Relaxed structures: F-43m InSb(100) on Fd-3m Ge(100)

4 cells of InSb(100) on 5 of Ge(100), with [011] along [01-3]; the film is strained by −3.1% and −3.1% in the plane and +3.6% along its normal. The learned potential PET-MAD placed the film on the substrate, for up to three pairs of terminations. DFT then relaxed up to 6 Å on each side of the interface, with the rest of the substrate held and the rest of the film rigid, and the same atoms of each slab alone.

The interface (80 Ge, 10 H, 28 In and 28 Sb atoms), relaxed in r2SCAN+rVV10:
146
Lattice="4.0008 8.0016 0 -8.0016 4.0008 0 0 0 60.48" pbc="T T F"
H -2.807 2.016 7.731
H -1.188 2.007 7.736
H -6.807 6.016 7.731
H -5.189 6.008 7.736
H -2.807 6.016 7.731
H -1.188 6.008 7.736
H 1.194 6.016 7.731
H 2.812 6.008 7.736
H -2.807 10.017 7.731
H -1.188 10.009 7.736
Ge -3.996 2.009 8.675
Ge 0.005 2.009 8.675
Ge -3.996 6.01 8.675
Ge 0.005 6.01 8.675
Ge -3.996 10.011 8.675
Ge 0.003 0.008 10.052
Ge -3.997 4.009 10.052
Ge 0.003 4.009 10.052
Ge -3.997 8.01 10.052
Ge 0.003 8.01 10.052
Ge -5.998 4.005 11.461
Ge -1.997 4.005 11.461
Ge 2.004 4.005 11.461
Ge -1.997 8.006 11.461
Ge 2.004 8.006 11.461
Ge -1.999 2.005 12.882
Ge -6 6.005 12.882
Ge -1.999 6.005 12.882
Ge 2.001 6.005 12.882
Ge -2 10.006 12.882
Ge -4.001 2 14.299
Ge 0 2 14.299
Ge -4.001 6.001 14.299
Ge 0 6.001 14.299
Ge -4.001 10.002 14.299
Ge 0 0 15.714
Ge -4.001 4.001 15.714
Ge 0 4.001 15.714
Ge -4.001 8.002 15.714
Ge 0 8.002 15.714
Ge -6.001 4.001 17.128
Ge -2 4.001 17.128
Ge 2 4.001 17.128
Ge -2 8.002 17.128
Ge 2 8.002 17.128
Ge -2 2 18.543
Ge -6.001 6.001 18.543
Ge -2 6.001 18.543
Ge 2 6.001 18.543
Ge -2 10.002 18.543
Ge -4.001 2 19.957
Ge 0 2 19.957
Ge -4.001 6.001 19.957
Ge 0 6.001 19.957
Ge -4.001 10.002 19.957
Ge 0 0 21.372
Ge -4.001 4.001 21.372
Ge 0 4.001 21.372
Ge -4.001 8.002 21.372
Ge 0 8.002 21.372
Ge -6.001 4.001 22.786
Ge -2 4.001 22.786
Ge 2 4.001 22.786
Ge -2 8.002 22.786
Ge 2 8.002 22.786
Ge -2 2 24.201
Ge -6.001 6.001 24.201
Ge -2 6.001 24.201
Ge 2 6.001 24.201
Ge -2 10.002 24.201
Ge -0.006 2.095 25.59
Ge -3.98 5.897 25.62
Ge -0.018 6.059 25.637
Ge -4.005 9.925 25.576
Ge -3.989 2.019 25.661
Ge 0.002 0.01 26.806
Ge -4.009 7.888 26.977
Ge -0.055 4.091 27.082
Ge -0.014 8.048 27.107
Ge -3.969 3.964 27.192
Ge 2.133 7.955 28.328
Ge -6.141 4.052 28.364
Ge -5.995 7.969 28.39
Ge -2.079 8.023 28.493
Ge -1.965 4.067 28.739
Ge -6.689 6.015 29.743
Ge 2.649 5.952 29.652
Ge -2.819 10.068 29.681
Ge -1.227 1.865 29.785
Ge -1.661 6.228 30.089
In 0.772 6.36 31.411
In -5.225 5.115 31.721
Sb 2.019 8.794 32.234
Sb -3.23 6.955 32.305
Sb -1.988 10.454 32.259
Sb 0.046 3.902 32.505
In -3.946 11.697 33.913
In -1.619 5.486 34.117
In 0.131 9.689 34.084
In -5.762 7.655 34.152
Sb -6.734 5.523 35.745
Sb -2.787 3.603 35.81
Sb -0.731 7.582 35.765
Sb -4.712 9.671 35.751
In -0.76 2.558 37.464
In -4.761 4.558 37.464
In 1.24 6.558 37.464
In -2.761 8.559 37.464
Sb 0.24 4.558 39.154
Sb -3.761 6.558 39.154
Sb 2.24 8.559 39.154
Sb -1.76 10.559 39.154
In -1.76 5.558 40.844
In -5.761 7.559 40.844
In 0.24 9.559 40.844
In -3.761 11.559 40.844
Sb -2.761 3.558 42.534
Sb -6.762 5.558 42.534
Sb -0.76 7.559 42.534
Sb -4.761 9.559 42.534
In -0.76 2.558 44.225
In -4.761 4.558 44.225
In 1.24 6.558 44.225
In -2.761 8.559 44.225
Sb 0.24 4.558 45.915
Sb -3.761 6.558 45.915
Sb 2.24 8.559 45.915
Sb -1.76 10.559 45.915
In -1.76 5.558 47.605
In -5.761 7.559 47.605
In 0.24 9.559 47.605
In -3.761 11.559 47.605
Sb -2.754 3.573 49.28
Sb -6.772 5.542 49.277
Sb -0.771 7.543 49.277
Sb -4.755 9.574 49.28
In -0.762 2.559 51.003
In -4.765 4.561 50.999
In 1.236 6.561 50.999
In -2.763 8.56 51.003
Sb 0.632 4.364 52.741
Sb -4.172 6.762 52.745
Sb 1.829 8.763 52.745
Sb -1.368 10.365 52.741
In -1.773 5.56 52.767
In -3.773 11.561 52.767

The strained slab of F-43m InSb(100) alone (28 In and 28 Sb atoms), relaxed in r2SCAN+rVV10:
56
Lattice="4.0008 8.0016 0 -8.0016 4.0008 0 0 0 33.6" pbc="T T F"
In -4.747 4.561 6.446
In 1.254 6.561 6.446
Sb -1.522 1.008 6.556
Sb 0.03 4.113 6.556
Sb -3.522 7.009 6.556
Sb -1.97 10.114 6.556
In -1.746 5.561 8.329
In -5.747 7.561 8.329
In 0.254 9.562 8.329
In -3.747 11.562 8.329
Sb -2.761 3.568 10.043
Sb -6.731 5.553 10.043
Sb -0.73 7.553 10.043
Sb -4.762 9.569 10.043
In -0.747 2.557 11.73
In -4.747 4.558 11.73
In 1.254 6.558 11.73
In -2.747 8.559 11.73
Sb 0.254 4.558 13.421
Sb -3.747 6.558 13.421
Sb 2.254 8.559 13.421
Sb -1.747 10.559 13.421
In -1.747 5.558 15.111
In -5.748 7.558 15.111
In 0.254 9.559 15.111
In -3.747 11.559 15.111
Sb -2.747 3.558 16.801
Sb -6.748 5.558 16.801
Sb -0.747 7.558 16.801
Sb -4.747 9.559 16.801
In -0.747 2.557 18.491
In -4.747 4.558 18.491
In 1.254 6.558 18.491
In -2.747 8.559 18.491
Sb 0.254 4.558 20.182
Sb -3.747 6.558 20.182
Sb 2.254 8.559 20.182
Sb -1.747 10.559 20.182
In -1.747 5.558 21.872
In -5.748 7.558 21.872
In 0.254 9.559 21.872
In -3.747 11.559 21.872
Sb -2.74 3.573 23.547
Sb -6.759 5.542 23.544
Sb -0.757 7.542 23.544
Sb -4.741 9.574 23.547
In -0.749 2.559 25.27
In -4.751 4.561 25.266
In 1.25 6.561 25.266
In -2.749 8.56 25.27
Sb 0.646 4.363 27.008
In -1.759 5.56 27.034
Sb -4.159 6.762 27.011
Sb 1.843 8.763 27.011
Sb -1.354 10.364 27.008
In -3.76 11.561 27.034

The interface (80 Ge, 10 H, 28 In and 28 Sb atoms), relaxed in r2SCAN+rVV10:
146
Lattice="4.0008 8.0016 0 -8.0016 4.0008 0 0 0 60.48" pbc="T T F"
H -2.807 2.016 6.755
H -1.188 2.007 6.76
H -6.807 6.016 6.755
H -5.189 6.008 6.76
H -2.807 6.016 6.755
H -1.188 6.008 6.76
H 1.194 6.016 6.755
H 2.812 6.008 6.76
H -2.807 10.017 6.755
H -1.188 10.009 6.76
Ge -3.996 2.009 7.699
Ge 0.005 2.009 7.699
Ge -3.996 6.01 7.699
Ge 0.005 6.01 7.699
Ge -3.996 10.011 7.699
Ge 0.003 0.008 9.077
Ge -3.997 4.009 9.077
Ge 0.003 4.009 9.077
Ge -3.997 8.01 9.077
Ge 0.003 8.01 9.077
Ge -5.998 4.005 10.486
Ge -1.997 4.005 10.486
Ge 2.004 4.005 10.486
Ge -1.997 8.006 10.486
Ge 2.004 8.006 10.486
Ge -1.999 2.005 11.907
Ge -6 6.005 11.907
Ge -1.999 6.005 11.907
Ge 2.001 6.005 11.907
Ge -2 10.006 11.907
Ge -4.001 2 13.323
Ge 0 2 13.323
Ge -4.001 6.001 13.323
Ge 0 6.001 13.323
Ge -4.001 10.002 13.323
Ge 0 0 14.738
Ge -4.001 4.001 14.738
Ge 0 4.001 14.738
Ge -4.001 8.002 14.738
Ge 0 8.002 14.738
Ge -6.001 4.001 16.152
Ge -2 4.001 16.152
Ge 2 4.001 16.152
Ge -2 8.002 16.152
Ge 2 8.002 16.152
Ge -2 2 17.567
Ge -6.001 6.001 17.567
Ge -2 6.001 17.567
Ge 2 6.001 17.567
Ge -2 10.002 17.567
Ge -4.001 2 18.981
Ge 0 2 18.981
Ge -4.001 6.001 18.981
Ge 0 6.001 18.981
Ge -4.001 10.002 18.981
Ge 0 0 20.396
Ge -4.001 4.001 20.396
Ge 0 4.001 20.396
Ge -4.001 8.002 20.396
Ge 0 8.002 20.396
Ge -6.001 4.001 21.81
Ge -2 4.001 21.81
Ge 2 4.001 21.81
Ge -2 8.002 21.81
Ge 2 8.002 21.81
Ge -2 2 23.225
Ge -6.001 6.001 23.225
Ge -2 6.001 23.225
Ge 2 6.001 23.225
Ge -2 10.002 23.225
Ge 0.01 1.886 24.639
Ge -3.998 2.052 24.589
Ge -0.005 5.92 24.627
Ge -4.014 6.053 24.66
Ge -3.999 10.032 24.669
Ge 0.019 8.009 25.873
Ge 0.018 3.854 26.014
Ge -4.042 4.034 26.037
Ge -4.015 8.066 26.102
Ge -4.017 11.965 26.215
Ge -2.013 3.91 27.392
Ge -1.89 8.032 27.355
Ge 1.962 4.035 27.504
Ge 1.836 8.009 27.492
Ge -5.944 3.968 27.621
Ge -1.345 5.948 28.536
Ge -2.8 2.018 28.813
Ge 1.24 6.025 28.858
Ge -5.783 6.053 28.936
Ge -1.338 9.893 28.922
Sb -3.399 6.244 30.174
In 0.635 2.793 30.93
Sb -1.627 1.135 30.986
In -2.308 8.714 31.242
In 1.264 5.489 31.447
In -4.133 4.373 32.122
Sb -0.518 7.123 32.934
Sb -4.395 9.292 33.061
Sb -6.484 5.253 33.233
Sb -2.2 2.794 33.253
In -1.308 5.135 34.776
In -5.235 7.212 34.802
In 0.554 8.873 34.851
In -3.336 11.137 34.854
Sb 0.653 4.064 36.514
Sb -3.348 6.065 36.514
Sb 2.653 8.065 36.514
Sb -1.348 10.066 36.514
In -0.347 2.064 38.205
In -4.348 4.064 38.205
In 1.653 6.065 38.205
In -2.348 8.065 38.205
Sb -2.348 3.064 39.895
Sb -6.349 5.065 39.895
Sb -0.347 7.065 39.895
Sb -4.348 9.065 39.895
In -1.348 5.065 41.585
In -5.348 7.065 41.585
In 0.653 9.065 41.585
In -3.348 11.066 41.585
Sb 0.653 4.064 43.275
Sb -3.348 6.065 43.275
Sb 2.653 8.065 43.275
Sb -1.348 10.066 43.275
In -0.347 2.064 44.966
In -4.348 4.064 44.966
In 1.653 6.065 44.966
In -2.348 8.065 44.966
Sb -2.348 3.064 46.656
Sb -6.349 5.065 46.656
Sb -0.347 7.065 46.656
Sb -4.348 9.065 46.656
In -5.347 7.086 48.327
In 0.654 9.086 48.327
In -1.363 5.046 48.351
In -3.364 11.047 48.351
Sb -3.342 6.128 50.049
Sb 2.659 8.129 50.049
Sb 0.69 4.117 50.05
Sb -1.311 10.118 50.05
In 0.161 1.891 51.66
In -4.799 4.373 51.66
In 1.202 6.373 51.66
In -1.839 7.893 51.66
Sb -6.484 4.806 53.769
Sb -0.482 6.806 53.769

The strained slab of F-43m InSb(100) alone (28 In and 28 Sb atoms), relaxed in r2SCAN+rVV10:
56
Lattice="4.0008 8.0016 0 -8.0016 4.0008 0 0 0 38.4" pbc="T T F"
Sb -3.883 6.174 7.046
In -6.35 7.148 7.926
In -4.642 3.467 8.378
Sb -0.395 1.506 9.117
In 1.309 5.69 9.094
In -2.806 7.628 9.132
Sb -2.325 3.159 10.469
Sb -0.45 7.197 10.641
Sb -6.083 4.937 10.681
Sb -4.446 9.203 10.767
In -1.313 5.05 12.33
In 0.744 9.215 12.312
In -5.346 7.065 12.378
In -3.291 11.139 12.426
Sb 0.665 4.051 14.055
Sb -3.336 6.052 14.055
Sb 2.665 8.052 14.055
Sb -1.335 10.052 14.055
In -0.335 2.051 15.746
In -4.336 4.051 15.746
In 1.665 6.052 15.746
In -2.336 8.052 15.746
Sb -2.336 3.051 17.436
Sb -6.336 5.051 17.436
Sb -0.335 7.052 17.436
Sb -4.336 9.052 17.436
In -1.335 5.051 19.126
In -5.336 7.052 19.126
In 0.665 9.052 19.126
In -3.336 11.053 19.126
Sb 0.665 4.051 20.816
Sb -3.336 6.052 20.816
Sb 2.665 8.052 20.816
Sb -1.335 10.052 20.816
In -0.335 2.051 22.507
In -4.336 4.051 22.507
In 1.665 6.052 22.507
In -2.336 8.052 22.507
Sb -2.336 3.051 24.197
Sb -6.336 5.051 24.197
Sb -0.335 7.052 24.197
Sb -4.336 9.052 24.197
In -1.351 5.033 25.892
In -5.335 7.073 25.868
In 0.666 9.073 25.868
In -3.351 11.034 25.892
Sb 0.702 4.104 27.591
Sb -3.329 6.115 27.59
Sb 2.672 8.116 27.59
Sb -1.298 10.105 27.591
In 0.174 1.878 29.201
In -4.786 4.36 29.201
In 1.215 6.36 29.201
In -1.827 7.879 29.201
Sb -6.471 4.793 31.31
Sb -0.47 6.793 31.31
